Crystal record: CsInTe (Cmcm)

CsInTe was built from KInPo (P21/m; itself a constructed crystal) by replacing Po by Te, then replacing K by Cs.

How was it computed?
Structure relaxed by r2SCAN in the program VASP. Relaxed separately: PBEsol (GPAW), the machine-learned potential PET-OMat-S and MS0 (VASP).

Computing times, on virtual CPUs of a shared Intel Xeon server
Method | k-points | One run
r2SCAN (VASP) | 8×7×8 | not given
r2SCAN (GPAW) | 8×7×8 | 7.7 min on 8 CPUs
PBEsol (GPAW) | 8×7×8 | 3.9 min on 6 CPUs
r2SCAN+rVV10 (VASP) | 8×7×8 | not given
MS0 (VASP) | 8×7×8 | not given
HSE06 (VASP) | 8×6×8 | not given
PET-OMat-S | n/a | under 1 s on 1 CPU
One run is the wall time to compute the 6-atom cell from scratch, at fixed geometry with those k-points, plus any analysis of its bands, orbitals and charges, which differs between methods. HSE06 (VASP) takes its exact exchange from every second k-point along each axis.

MS0 is the first meta-GGA “made simple”. The density of states is a broadened average over interpolated bands, and can be 20% or more from the value at the Fermi level itself.

Where are the atoms?
The crystal is orthorhombic (Cmcm). Its primitive cell in POSCAR format:
CsInTe
1.0
4.5865 0 -0.0064
0 5.6397 0
-2.2793 0 9.9891
Cs In Te
2 2 2
Direct
0.1758 0.25 0.3515
0.8242 0.75 0.6485
0.9739 0.25 0.9478
0.0261 0.75 0.0522
0.3777 0.25 0.7555
0.6223 0.75 0.2445

What does the calculation predict?
Property | Method and value
Formation energy (eV/atom) | r2SCAN gives −0.845, PBEsol gives −0.655, PET-OMat-S gives −0.700, MS0 gives −0.730
Volume per atom (Å³) | r2SCAN gives 43.05, PBEsol gives 40.86, PET-OMat-S gives 44.50, MS0 gives 43.38
Bulk modulus (GPa) | PET-OMat-S gives 14
Density of states at E_F (states/eV per atom) | r2SCAN gives 0.08, PBEsol gives 0.09, MS0 gives 0.09

It has no band gap in r2SCAN, and the states at the Fermi level are mainly In s, In p and Te p. It has none in HSE06 either.

What is known of its stability?
At 0 K, PET-OMat-S finds no imaginary vibration in a supercell of 24 atoms.